Relaxed surfaces of SrNiAl2 (Cmcm)

Miller indices refer to the conventional cell with roughly a = 4.1 Å, b = 11.3 Å, c = 7.2 Å. A slab's termination, or an adsorbate's site, needn't be the most stable one. Unless it was free, the lattice is the bulk crystal's, which may come from another functional.

A (010) slab (12 Al, 6 Ni and 6 Sr atoms), relaxed in r2SCAN:
24
Lattice="4.0955 0 0 0 7.1458 0 0 0 31.4944" pbc="T T F"
Sr 0 5.359 7.849
Al 2.048 0.484 9.378
Al 2.048 3.089 9.378
Ni 0 1.786 9.778
Ni 2.048 5.359 10.233
Al 0 4.02 10.825
Al 0 6.699 10.825
Sr 2.048 1.786 12.442
Sr 2.048 5.359 13.383
Al 0 0.449 15.019
Al 0 3.123 15.019
Ni 2.048 1.786 15.445
Ni 0 5.359 16.049
Al 2.048 4.022 16.476
Al 2.048 6.696 16.476
Sr 0 1.786 18.112
Sr 0 5.359 19.052
Al 2.048 0.447 20.67
Al 2.048 3.126 20.67
Ni 0 1.786 21.261
Ni 2.048 5.359 21.717
Al 0 4.057 22.116
Al 0 6.662 22.116
Sr 2.048 1.786 23.645

A (041) slab (16 Al, 8 Ni and 8 Sr atoms), relaxed in r2SCAN:
32
Lattice="4.0955 0 0 2.0477 15.3823 0 0 0 24.3461" pbc="T T F"
Al 2.048 14.508 7.842
Sr 4.095 9.585 7.945
Al 2.048 2.898 7.985
Ni 4.095 1.608 8.093
Sr 4.095 5.594 8.353
Ni 4.095 13.421 8.644
Al 2.048 0.441 8.674
Al 2.048 12.087 8.775
Al 2.048 7.819 10.114
Ni 2.048 10.296 10.409
Al 4.095 11.759 10.446
Sr 4.095 2.728 10.787
Sr 2.048 14.457 11.12
Ni 4.095 6.746 11.151
Al 4.095 9.198 11.215
Al 2.048 5.386 11.301
Al 4.095 5.135 13.045
Al 2.048 1.323 13.131
Ni 2.048 3.775 13.196
Sr 2.048 11.447 13.226
Sr 2.048 7.793 13.559
Ni 4.095 0.225 13.937
Al 4.095 14.145 13.9
Al 4.095 2.702 14.232
Al 2.048 13.816 15.571
Al 4.095 10.08 15.672
Ni 4.095 12.483 15.702
Sr 2.048 4.927 15.994
Ni 2.048 8.913 16.253
Sr 2.048 0.936 16.401
Al 4.095 7.624 16.361
Al 2.048 11.396 16.504
